Relaxed structures: R-3m TlErS2(0001) on P63mc CdSe(11-20)

4 cells of TlErS2(0001) on 1 of CdSe(11-20), with [1-100] along [0001]; the film is strained by +3.1% and −5.0% in the plane and +0.9% along its normal. The learned potential PET-MAD placed the film on the substrate, for up to three pairs of terminations. DFT then relaxed up to 6 Å on each side of the interface, with the rest of the substrate held and the rest of the film rigid, and the same atoms of each slab alone.

The interface (22 Cd, 12 Er, 24 S, 22 Se and 12 Tl atoms), relaxed in r2SCAN+rVV10:
92
Lattice="7.0487 0 0 0 7.4971 0 0 0 60.48" pbc="T T F"
Se 0.739 2.359 7.37
Se 4.264 5.131 7.37
Cd 3.142 2.926 8.066
Cd 6.669 4.565 8.065
Cd 7.027 1.241 9.611
Cd 3.5 6.252 9.611
Se 4.348 1.275 9.706
Se 0.823 6.218 9.705
Se 0.837 2.482 11.819
Se 4.361 5.013 11.82
Cd 3.493 2.511 11.886
Cd 7.017 4.984 11.886
Se 4.394 1.25 14.006
Cd 7.047 1.25 14.006
Se 0.87 6.248 14.006
Cd 3.523 6.248 14.006
Se 0.87 2.499 16.17
Cd 3.523 2.499 16.17
Se 4.394 4.998 16.17
Cd 7.047 4.998 16.17
Se 4.394 1.25 18.335
Cd 7.047 1.25 18.335
Se 0.87 6.248 18.335
Cd 3.523 6.248 18.335
Se 0.87 2.499 20.499
Cd 3.523 2.499 20.499
Se 4.394 4.998 20.499
Cd 7.047 4.998 20.499
Se 4.394 1.25 22.663
Cd 7.047 1.25 22.663
Se 0.87 6.248 22.663
Cd 3.523 6.248 22.663
Cd 3.488 2.527 24.778
Cd 7.017 4.981 24.789
Se 0.836 2.479 24.856
Se 4.364 5.026 24.857
Se 4.359 1.285 26.949
Se 0.836 6.225 26.966
Cd 7.032 1.255 27.07
Cd 3.51 6.262 27.062
Cd 3.207 2.878 28.694
Cd 6.771 4.615 28.725
Se 0.753 2.322 29.339
Se 4.312 5.162 29.311
Tl 1.514 5.723 31.11
Tl 4.285 1.651 31.252
S 2.861 3.644 33.036
S 6.365 1.719 33.09
S 6.454 5.484 33.145
S 2.889 7.332 33.075
Er 1.642 1.747 34.515
Er 5.175 3.62 34.542
Er 5.214 7.337 34.593
Er 1.648 5.466 34.671
S 3.93 1.735 36.028
S 0.436 3.578 36.085
S 3.979 5.475 36.101
S 0.461 7.383 36.092
Tl 6.212 1.731 38.329
Tl 2.687 3.605 38.329
Tl 6.212 5.479 38.329
Tl 2.687 7.354 38.329
S 1.549 1.731 40.603
S 5.073 3.605 40.603
S 1.549 5.479 40.603
S 5.073 7.354 40.603
Er 3.863 1.731 42.098
Er 0.339 3.605 42.098
Er 3.863 5.479 42.098
Er 0.339 7.354 42.098
S 6.181 1.731 43.595
S 2.656 3.605 43.595
S 6.181 5.479 43.595
S 2.656 7.354 43.595
Tl 1.513 1.731 45.867
Tl 5.037 3.605 45.867
Tl 1.513 5.479 45.867
Tl 5.037 7.354 45.867
S 3.818 1.732 48.111
S 0.202 3.607 48.13
S 3.818 5.481 48.111
S 0.202 7.355 48.13
Er 2.532 3.604 49.596
Er 2.532 7.353 49.596
Er 6.1 1.73 49.711
Er 6.1 5.479 49.711
S 1.378 1.733 51.15
S 4.801 3.604 51.212
S 1.378 5.481 51.15
S 4.801 7.353 51.212
Tl 3.516 1.735 53.078
Tl 3.516 5.483 53.078

The strained slab of R-3m TlErS2(0001) alone (12 Er, 24 S and 12 Tl atoms), relaxed in r2SCAN+rVV10:
48
Lattice="7.0487 0 0 0 7.4971 0 0 0 35.84" pbc="T T F"
Tl 1.517 5.481 6.981
Tl 4.134 1.732 7.06
S 6.371 1.732 8.915
S 2.874 3.64 8.924
S 2.874 7.321 8.924
S 6.486 5.48 8.978
Er 1.635 1.732 10.373
Er 5.209 3.612 10.406
Er 5.209 7.349 10.407
Er 1.666 5.48 10.552
S 3.946 1.732 11.874
S 0.451 3.578 11.947
S 4.006 5.48 11.945
S 0.451 7.383 11.948
Tl 6.223 1.732 14.194
Tl 2.698 3.606 14.194
Tl 6.223 5.48 14.194
Tl 2.698 7.355 14.194
S 1.56 1.732 16.468
S 5.084 3.606 16.468
S 1.56 5.48 16.468
S 5.084 7.354 16.468
Er 3.874 1.732 17.964
Er 0.35 3.606 17.964
Er 3.874 5.48 17.964
Er 0.35 7.355 17.964
S 6.192 1.732 19.461
S 2.667 3.606 19.461
S 6.192 5.48 19.461
S 2.667 7.355 19.461
Tl 1.524 1.732 21.733
Tl 5.048 3.606 21.733
Tl 1.524 5.48 21.733
Tl 5.048 7.355 21.733
S 3.829 1.733 23.976
S 0.213 3.608 23.996
S 3.829 5.482 23.976
S 0.213 7.356 23.996
Er 2.543 3.605 25.462
Er 2.543 7.354 25.462
Er 6.111 1.731 25.577
Er 6.111 5.479 25.577
S 1.389 1.734 27.016
S 1.389 5.482 27.016
S 4.811 3.605 27.078
S 4.811 7.354 27.078
Tl 3.527 1.736 28.944
Tl 3.527 5.484 28.944
